Relaxed structures: Pb2HgS2I2

One point defect at a time was put into Pb2HgS2I2: Pb-on-Hg antisite; Pb vacancy. The perfect cell has 35 atoms. Its lattice was held, and the atoms relaxed.

Pb2HgS2I2 (C2/m), relaxed in r2SCAN+rVV10 (our DFT code):
{"group": "C2/m", "cell": {"a": 13.934, "b": 4.398, "c": 9.108, "beta": 126.75}, "sites": [["Hg", "2a", 0, 0, 0], ["I", "4i", 0.0702, 0.5, 0.3514], ["Pb", "4i", 0.1495, 0, 0.7348], ["S", "4i", 0.1932, 0, 0.077]]}

Pb2HgS2I2 (C2/m), relaxed in rVV10 (our DFT code):
{"group": "C2/m", "cell": {"a": 14.133, "b": 4.433, "c": 9.205, "beta": 126.6}, "sites": [["Hg", "2a", 0, 0, 0], ["I", "4i", 0.0724, 0.5, 0.3553], ["Pb", "4i", 0.1512, 0, 0.73], ["S", "4i", 0.193, 0, 0.0755]]}

Pb2HgS2I2 (C2/m), relaxed in LDA (CP2K):
{"group": "C2/m", "cell": {"a": 13.836, "b": 4.309, "c": 8.87, "beta": 127.35}, "sites": [["Hg", "2a", 0, 0, 0], ["I", "4i", 0.0675, 0.5, 0.3454], ["Pb", "4i", 0.1467, 0, 0.7312], ["S", "4i", 0.1956, 0, 0.0801]]}

A neutral Pb-on-Hg antisite in Pb2HgS2I2 (C2/m), 35-atom cell, relaxed in r2SCAN+rVV10 (our DFT code):
{"group": "C2/m", "cell": {"a": 13.934, "b": 21.991, "c": 9.108, "beta": 126.75}, "sites": [["Hg", "4g", 0, 0.2034, 0], ["Hg", "4g", 0, 0.3928, 0], ["I", "4i", 0.083, 0.5, 0.3572], ["I", "8j", 0.0606, 0.0948, 0.3303], ["I", "8j", 0.0806, 0.2966, 0.3582], ["Pb", "2a", 0, 0, 0], ["Pb", "4i", 0.1652, 0, 0.7464], ["Pb", "8j", 0.1365, 0.4012, 0.7334], ["Pb", "8j", 0.1487, 0.2048, 0.7357], ["S", "4i", 0.227, 0, 0.0949], ["S", "8j", 0.1931, 0.3936, 0.0828], ["S", "8j", 0.1937, 0.1988, 0.0775]]}

A neutral Pb-on-Hg antisite in Pb2HgS2I2 (C2/m), 35-atom cell, relaxed in rVV10 (our DFT code):
{"group": "C2/m", "cell": {"a": 14.133, "b": 22.165, "c": 9.205, "beta": 126.6}, "sites": [["Hg", "4g", 0, 0.2025, 0], ["Hg", "4g", 0, 0.3934, 0], ["I", "4i", 0.0862, 0.5, 0.3623], ["I", "8j", 0.0627, 0.0949, 0.3352], ["I", "8j", 0.0822, 0.2966, 0.3613], ["Pb", "2a", 0, 0, 0], ["Pb", "4i", 0.1655, 0, 0.7411], ["Pb", "8j", 0.1377, 0.4012, 0.7296], ["Pb", "8j", 0.1499, 0.2048, 0.7311], ["S", "4i", 0.2257, 0, 0.0935], ["S", "8j", 0.1932, 0.3939, 0.0828], ["S", "8j", 0.1936, 0.1983, 0.0762]]}

A neutral Pb-on-Hg antisite in Pb2HgS2I2 (C2/m), 35-atom cell, relaxed in LDA (CP2K):
{"group": "C2/m", "cell": {"a": 13.836, "b": 21.546, "c": 8.87, "beta": 127.35}, "sites": [["Hg", "4g", 0, 0.2035, 0], ["Hg", "4g", 0, 0.3938, 0], ["I", "4i", 0.0815, 0.5, 0.3536], ["I", "8j", 0.0598, 0.0956, 0.3302], ["I", "8j", 0.0778, 0.2965, 0.3522], ["Pb", "2a", 0, 0, 0], ["Pb", "4i", 0.16, 0, 0.7417], ["Pb", "8j", 0.1343, 0.4017, 0.7299], ["Pb", "8j", 0.1467, 0.2047, 0.7332], ["S", "4i", 0.2257, 0, 0.0976], ["S", "8j", 0.1953, 0.3944, 0.0856], ["S", "8j", 0.1962, 0.1981, 0.0811]]}

A neutral Pb vacancy in Pb2HgS2I2 (C2/m), 35-atom cell, spin-polarized, relaxed in r2SCAN+rVV10 (our DFT code):
34
Lattice="5.6125 0 -7.1735 -8.3177 0 -7.4866 -6.9651 10.9956 -0.1566" pbc="T T T"
Pb -6.321 4.403 -12.822
Pb -6.216 8.796 -12.618
I -3.707 2.202 -12.114
I -7.304 2.158 -10.028
I -7.391 6.543 -10.028
I -0.426 0.054 -9.871
I -0.339 4.439 -9.871
Pb -4.727 0.002 -9.278
Pb -4.741 4.621 -9.289
S -3.647 2.298 -7.951
S -3.621 6.808 -8.038
S -10.548 8.796 -8.017
S -3.621 10.785 -8.038
Hg -8.232 8.796 -7.609
Hg -8.354 4.421 -7.494
Hg -1.385 6.573 -7.351
Hg -1.389 2.176 -7.337
S -13.049 10.981 -6.995
S -6.091 4.437 -6.868
S -6.017 8.796 -6.838
S 0.874 2.16 -6.711
S 0.882 6.612 -6.682
Pb -4.81 6.604 -5.567
Pb -4.81 10.989 -5.567
Pb -4.968 2.194 -5.492
I -9.401 6.556 -4.976
I -2.436 0.041 -4.82
I -2.355 4.396 -4.784
I -2.294 8.796 -4.749
I -5.848 8.796 -2.668
Pb -3.389 1.976 -1.959
Pb -3.374 6.595 -1.948
S -2.294 4.299 -0.621
Hg -0.032 0.024 -0.021

A neutral Pb vacancy in Pb2HgS2I2 (C2/m), 35-atom cell, spin-polarized, relaxed in rVV10 (our DFT code) (doubtful):
34
Lattice="5.6725 0 -7.2492 -8.456 0 -7.6042 -7.0642 11.0827 -0.1775" pbc="T T T"
Pb -6.467 4.435 -12.968
Pb -6.346 8.866 -12.709
I -3.801 2.191 -12.242
I -7.465 2.14 -10.211
I -7.537 6.578 -10.221
I -0.472 0.072 -10.043
I -0.4 4.509 -10.034
Pb -11.866 11.08 -9.591
Pb -4.763 4.678 -9.47
S -3.719 2.321 -8.061
S -3.686 6.902 -8.148
S -10.73 8.866 -8.126
S -3.686 10.831 -8.148
Hg -8.373 8.866 -7.734
Hg -8.489 4.45 -7.61
Hg -1.425 2.199 -7.433
Hg -1.424 6.636 -7.416
Hg 5.64 0.014 -7.239
S -6.089 8.866 -7.057
S -13.245 11.053 -7.095
S -6.184 4.467 -6.991
S 0.88 2.183 -6.814
S 0.884 6.679 -6.74
Pb -4.97 6.681 -5.653
Pb -4.97 11.051 -5.653
Pb -5.076 2.215 -5.542
I -9.509 6.619 -5.039
I -2.444 0.031 -4.861
I -2.409 4.459 -4.816
I -2.349 8.866 -4.762
I -5.958 8.866 -2.748
Pb -3.372 1.971 -2.043
Pb -3.41 6.652 -1.987
S -2.327 4.329 -0.635

A neutral Pb vacancy in Pb2HgS2I2 (C2/m), 35-atom cell, spin-polarized, relaxed in LDA (CP2K) (doubtful):
34
Lattice="5.553 0 -6.9172 -8.279 0 -7.2579 -6.916 10.7729 -0.1703" pbc="T T T"
Pb -6.259 4.291 -12.368
Pb -6.224 8.618 -12.149
I -3.755 2.11 -11.737
I -7.403 6.388 -9.695
I -7.251 2.099 -9.636
I -0.487 0.076 -9.525
I -0.335 4.365 -9.465
Pb -4.732 -0.001 -8.98
Pb -4.732 4.531 -9.01
S -3.587 6.692 -7.828
S -3.587 10.545 -7.828
S -3.647 2.262 -7.712
S -10.545 8.618 -7.75
Hg -8.304 4.33 -7.268
Hg -8.234 8.618 -7.35
Hg -8.298 0.098 -7.249
Hg -1.388 2.134 -7.098
Hg -1.382 6.366 -7.079
S -5.949 8.618 -6.869
S -12.948 10.768 -6.736
S -6.047 4.376 -6.615
S 0.869 2.088 -6.444
S 0.884 6.469 -6.396
Pb -4.843 6.581 -5.469
Pb -4.843 10.655 -5.469
Pb -4.896 2.173 -5.281
I -9.345 6.425 -4.862
I -2.429 0.039 -4.691
I -2.392 4.354 -4.649
I -2.313 8.618 -4.616
I -5.804 8.618 -2.538
Pb -3.369 1.933 -1.922
Pb -3.369 6.464 -1.892
S -2.284 4.202 -0.624
